Relaxed surfaces of GeSnSe2 (R3m)

Miller indices refer to the conventional cell with roughly a = 3.9 Å, c = 24.8 Å. A slab's termination, or an adsorbate's site, needn't be the most stable one. Unless it was free, the lattice is the bulk crystal's, which may come from another functional.

A (0001) slab (2 Ge, 4 Se and 2 Sn atoms), relaxed in r2SCAN with the first 4 atoms held:
8
Lattice="3.9142 0 0 -1.9571 3.3898 0 0 0 27.5239" pbc="T T F"
Ge 0 2.26 10.795
Se 0 0 12.048
Se 0 2.26 15.476
Sn 0 0 16.971
Se 0 0 7.159
Sn 1.957 1.13 8.653
Ge 1.957 1.13 19.117
Se 0 2.26 20.369

A (11-20) slab (7 Ge, 14 Se and 7 Sn atoms), relaxed in r2SCAN:
28
Lattice="6.7795 0 0 2.2598 8.3363 0 0 0 26.0225" pbc="T T F"
Se 4.651 1.699 7.002
Sn 2.551 3.221 7.154
Ge 6.484 5.289 7.423
Se 4.443 6.574 7.411
Sn 5.724 3.004 8.925
Se 1.228 1.639 8.991
Ge 3.313 5.297 9.105
Se 7.836 6.505 9.23
Se 4.574 1.618 10.977
Sn 2.262 3.031 11.04
Ge 6.753 5.181 11.093
Se 4.451 6.419 11.105
Se 1.137 1.526 13.011
Sn 5.661 3.029 13.011
Ge 3.364 5.132 13.011
Se 7.872 6.429 13.011
Ge 6.753 5.181 14.929
Se 4.451 6.419 14.918
Se 4.574 1.618 15.046
Sn 2.262 3.031 14.982
Se 7.836 6.505 16.792
Ge 3.313 5.297 16.918
Se 1.228 1.639 17.032
Sn 5.724 3.004 17.098
Ge 6.484 5.289 18.599
Se 4.443 6.574 18.611
Sn 2.551 3.221 18.869
Se 4.651 1.699 19.02

A (10-14) slab (6 Ge, 12 Se and 6 Sn atoms), relaxed in r2SCAN with the first 11 atoms held:
24
Lattice="3.9142 0 0 0 9.4826 0 0 0 31.5189" pbc="T T F"
Se 1.957 0.864 12.459
Se 0 6.794 13.1
Sn 1.957 3.255 13.733
Ge 1.957 6.232 14.69
Se 0 2.48 15.439
Se 1.957 8.41 16.08
Sn 0 4.871 16.713
Ge 0 7.847 17.67
Se 1.957 4.095 18.419
Se 0 0.543 19.06
Sn 1.957 6.487 19.693
Se 0 4 7.28
Sn 1.957 0.663 7.583
Ge 1.957 3.306 8.622
Se 0 9.052 9.113
Se 1.957 5.258 10.231
Sn 0 1.708 10.759
Ge 0 4.618 11.777
Ge 1.957 9.39 20.602
Se 0 5.806 21.418
Se 1.957 2.051 21.941
Sn 0 8.057 22.969
Ge 0 1.344 23.431
Se 1.957 7.364 24.496

A (10-11) slab (5 Ge, 10 Se and 5 Sn atoms), relaxed in r2SCAN with the first 6 atoms held:
20
Lattice="3.9142 0 0 -1.9571 8.4125 0 0 0 29.6653" pbc="T T F"
Ge 1.957 5.659 12.448
Sn 0 3.669 13.858
Se 1.957 7.203 14.519
Se 1.957 2.34 15.179
Ge 0 6.114 15.807
Sn 1.957 4.125 17.217
Sn 0 3.617 7.107
Se 1.957 2.04 8.118
Se 1.957 6.855 8.097
Ge 0 5.681 9.049
Sn 1.957 3.4 10.452
Se 0 6.853 11.29
Se 0 1.995 11.714
Se 0 7.682 17.799
Se 0 2.892 18.605
Ge 1.957 6.559 19.053
Sn 0 4.484 20.817
Se 1.957 8.115 21.04
Se 1.957 3.321 22.035
Ge 0 6.934 22.189
